Relaxed structures: amorphous Si70B24Ti6 oxide

A learned potential made each cell by melting and quenching, and DFT then relaxed it at 0 K.

A cell of the glass, with its volume free (B8O64Si24Ti2), relaxed in r2SCAN+rVV10:
98
Lattice="11.0425 0 0 0 11.0425 0 0 0 11.0425" pbc="T T T"
O 2.709 1.979 0.064
O 9.001 5.136 0.061
O 1.934 4.473 0.225
O 6.284 5.982 0.239
O 2.089 7.402 0.519
Si 9.343 1.466 0.833
O 8.024 0.55 0.965
Si 2.199 3.14 1.062
O 9.962 8.868 1.149
O 6.351 10.029 1.286
O 9.047 2.919 1.455
O 10.5 0.622 1.598
Si 9.002 4.529 1.554
B 7.346 10.811 1.837
Si 6.393 6.015 1.885
Si 2.347 8.167 1.923
O 1.593 9.616 1.891
O 1.007 2.689 2.117
O 3.944 8.276 2.094
Ti 10.88 10.003 2.204
O 7.677 5.132 2.297
O 3.152 3.222 2.431
O 10.288 5.107 2.358
O 4.992 5.391 2.402
O 6.438 7.523 2.478
B 2.033 2.639 3.064
O 4.841 0.849 3.172
O 1.79 7.389 3.219
Si 5.124 8.195 3.188
O 7.71 10.77 3.152
O 5.673 3.386 3.355
B 4.881 4.487 3.43
B 10.661 4.734 3.613
O 5.267 9.674 3.802
O 10.407 9.636 3.902
B 4.466 10.756 3.873
Si 5.481 2.013 4.127
O 1.989 2.032 4.246
O 10.006 3.666 4.21
B 7.72 0.449 4.306
O 0.624 5.387 4.264
O 6.945 1.535 4.549
O 4.792 7.322 4.491
O 4.212 4.78 4.581
Si 1.319 6.799 4.652
O 3.389 10.847 4.736
O 8.538 0.105 5.332
Si 3.025 1.316 5.286
O 4.448 2.09 5.396
Si 4.13 6.179 5.396
O 0.45 7.908 5.461
Si 10.693 9.316 5.469
O 2.568 6.484 5.639
Si 9.915 3.558 5.834
O 0.404 10.653 6.038
O 10.804 2.29 6.278
O 10.143 5.148 6.292
O 7.363 6.045 6.523
O 9.416 9.123 6.488
O 8.445 3.576 6.617
O 2.199 1.333 6.664
Si 8.381 10.371 6.732
Si 0.606 1.015 6.824
O 4.977 6.165 6.774
Si 8.657 5.191 7.024
O 6.856 9.898 6.977
B 6.239 6.561 7.147
O 8.79 0.3 7.964
O 6.36 7.605 8.064
O 4.448 9.553 8.102
Si 6.038 9.194 8.188
O 0.24 0.838 8.39
O 9.086 5.74 8.477
O 2.306 3.333 8.938
O 6.661 5.122 9.035
O 2.786 0.399 9.069
Si 9.901 0.433 9.138
O 1.868 6.119 9.236
O 4.613 2.269 9.259
O 2.223 8.812 9.318
Si 3.378 9.937 9.283
Si 3.035 1.946 9.493
O 6.55 9.787 9.619
Si 2.532 4.752 9.763
O 4.11 5.07 9.937
Ti 8.099 6.107 9.898
O 9.986 10.047 9.864
Si 1.552 7.512 10.035
O 11.002 7.675 10.039
Si 5.656 4.827 10.241
O 9.629 1.566 10.27
B 5.47 2.191 10.336
O 8.421 7.864 10.291
Si 9.813 8.619 10.589
O 4.199 9.928 10.7
O 5.789 1 10.853
O 5.923 3.357 10.905
Si 5.738 10.431 10.875

A cell of the glass, with its volume free (B8O64Si24Ti2), relaxed in r2SCAN+rVV10:
98
Lattice="11.2582 0 0 0 11.2582 0 0 0 11.2582" pbc="T T T"
O 6.528 8.163 0.077
B 7.214 7.053 0.469
B 6.147 9.329 0.676
Si 2.583 8.538 1.146
O 11.255 4.157 1.155
O 3.638 7.324 1.283
Si 3.842 5.724 1.363
O 1.161 7.827 1.416
O 2.533 4.812 1.614
O 7.5 6.82 1.775
O 10.07 7.14 2.011
O 5.87 9.43 2
O 2.85 9.765 2.156
O 6.224 1.27 2.328
Si 1.125 4.411 2.287
O 4.862 5.608 2.601
Si 0.295 7.249 2.646
Si 8.703 6.967 2.83
O 8.198 10.67 2.777
Ti 6.296 10.85 3.041
O 1.294 3.012 3.095
O 7.032 3.732 3.131
O 0.721 5.74 3.138
Si 6.037 2.476 3.367
O 4.507 2.982 3.408
Si 3.106 10.441 3.605
O 8.786 5.631 3.739
O 2.054 0.446 3.79
O 8.542 8.218 3.829
O 0.386 8.282 3.868
O 4.617 10.881 3.877
Si 8.646 9.812 4.052
Si 4.825 5.927 4.186
Si 1.691 1.973 4.286
Si 7.554 4.766 4.28
B 3.812 3.469 4.49
O 4.169 7.38 4.504
O 6.354 5.799 4.706
O 2.678 9.253 4.704
O 9.981 10.238 4.844
O 6.372 1.891 4.879
O 3.932 4.762 4.909
O 7.193 10.148 4.866
O 2.932 2.636 5.103
B 3.127 8.008 5.142
Ti 0.319 9.462 5.296
O 0.497 1.986 5.374
O 8.003 3.856 5.543
Si 7.203 2.552 6.103
O 2.497 7.412 6.194
B 6.936 9.736 6.157
O 1.257 10.641 6.367
O 8.26 1.445 6.635
O 0.008 8.237 6.569
O 5.71 9.873 6.681
O 8 9.174 6.803
Si 0.545 2.07 7.001
B 2.191 0.095 7.059
O 3.509 11.027 7.137
O 6.22 3.06 7.281
Si 1.29 7.566 7.303
O 10.462 1.327 7.498
O 0.655 3.584 7.546
O 1.82 1.29 7.618
B 9.188 1.75 7.603
O 0.904 6.135 7.91
Si 4.795 10.46 7.885
O 7.487 5.176 8.295
Si 7.919 8.692 8.349
Si 6.301 4.075 8.536
O 1.802 8.565 8.467
O 6.634 7.682 8.603
O 5.757 0.207 8.744
O 8.839 2.544 8.651
Si 0.946 4.716 8.659
O 4.878 4.8 8.672
O 8.987 7.504 8.778
O 4.319 9.302 8.883
Si 7.687 6.525 9.142
O 7.903 10.003 9.28
O 2.378 4.545 9.428
O 3.503 6.909 9.495
Si 3.081 8.46 9.452
Si 3.773 5.342 9.705
O 11.043 4.611 9.803
O 6.704 3.334 9.924
Si 6.831 11.058 9.907
Si 8.1 2.532 10.092
O 7.717 1.021 10.468
O 0.3 2.19 10.667
O 7.617 6.191 10.735
B 1.46 1.596 10.802
O 2.523 1.02 10.941
O 2.666 9.055 10.887
Si 10.733 3.581 11.011
O 9.163 3.203 11.117
O 4.39 5.171 11.201
O 6.042 10.447 11.165

A cell of the glass, with its volume free (B10O67Si24Ti2), relaxed in r2SCAN+rVV10:
103
Lattice="11.2941 0 0 0 11.2941 0 0 0 11.2941" pbc="T T T"
Si 4.521 10.42 0.186
O 9.347 0.393 0.512
B 8.821 4.851 0.559
Si 2.371 5.694 0.576
O 0.865 5.094 0.702
Si 0.936 8.188 0.736
Si 6.227 4.713 0.753
O 5.13 3.524 0.896
O 10.971 7.156 0.928
O 5.08 0.427 0.991
O 7.734 4.096 0.963
B 11.009 5.773 0.974
O 2.278 7.276 0.952
O 4.803 9.158 1.207
O 9.926 5.003 1.312
O 7.463 10.608 1.318
B 8.817 10.679 1.271
B 3.862 3.608 1.412
O 3.324 4.867 1.575
O 3.152 2.491 1.799
O 0.85 9.443 1.774
O 6.043 5.866 1.855
Si 6.312 0.218 2.022
O 9.61 9.814 2.001
O 6.893 1.611 2.518
O 10.825 0.651 2.637
Si 11.045 10.297 2.622
Si 5.412 9.014 2.737
O 6.78 8.124 2.782
Si 6.809 6.547 3.115
B 7.6 2.532 3.216
O 5.751 10.545 3.219
Si 2.749 2.213 3.351
O 8.957 2.496 3.354
O 8.118 5.665 3.59
O 1.831 0.98 3.828
Si 9.868 1.235 3.812
O 1.889 3.537 3.788
O 4.421 8.285 3.811
O 6.814 3.435 3.918
O 4.193 2.003 4.073
O 8.852 0.023 4.241
O 0.281 10.123 4.167
O 6.04 6.114 4.494
O 2.93 10.142 4.455
Si 1.581 10.945 4.734
Si 7.113 4.872 4.754
O 10.71 1.614 5.13
Si 3.664 8.891 5.118
Ti 5.459 2.267 5.309
Si 1.721 4.15 5.261
O 1.517 5.746 5.387
O 6.949 1.243 5.47
Si 7.939 11.266 5.582
O 5.511 4.141 5.76
O 7.102 9.896 5.753
B 4.284 4.716 5.925
O 2.522 8.036 5.921
O 3.178 3.878 5.957
O 0.538 3.455 6.093
O 7.992 4.509 6.066
O 4.109 6.041 6.077
B 11.195 2.247 6.219
O 4.64 9.332 6.308
O 1.508 11.167 6.34
Si 2.572 6.5 6.387
O 8.889 0.071 6.879
O 4.694 1.942 6.892
Si 6.05 9.652 6.967
O 11.074 1.784 7.506
O 11.084 10.005 7.513
B 1.022 10.605 7.499
Si 7.842 4.256 7.663
O 2.382 6.006 7.92
O 6.509 8.431 7.916
O 5.967 10.999 7.88
Si 9.6 10.434 7.986
O 6.636 3.246 8.138
O 9.314 3.809 8.186
Si 5.113 2.644 8.301
O 7.502 5.692 8.32
O 8.754 9.105 8.317
O 1.797 10.619 8.642
Ti 10.9 3.117 8.747
O 3.993 3.799 8.661
B 7.628 8.44 8.7
O 1.267 3.889 8.942
Si 2.656 4.74 8.94
B 5.476 0.072 9.109
O 9.668 -0.001 9.33
O 5.157 1.395 9.365
Si 7.477 6.117 9.87
O 7.602 7.724 9.871
O 5.333 10.385 10.062
Si 1.589 10.353 10.241
O 10.485 2.299 10.294
O 2.909 5.435 10.375
O 0.998 8.858 10.543
Si 10.343 0.71 10.595
O 6.179 5.458 10.598
O 8.779 5.526 10.651
O 0.544 0.14 10.841
O 2.967 10.52 11.066
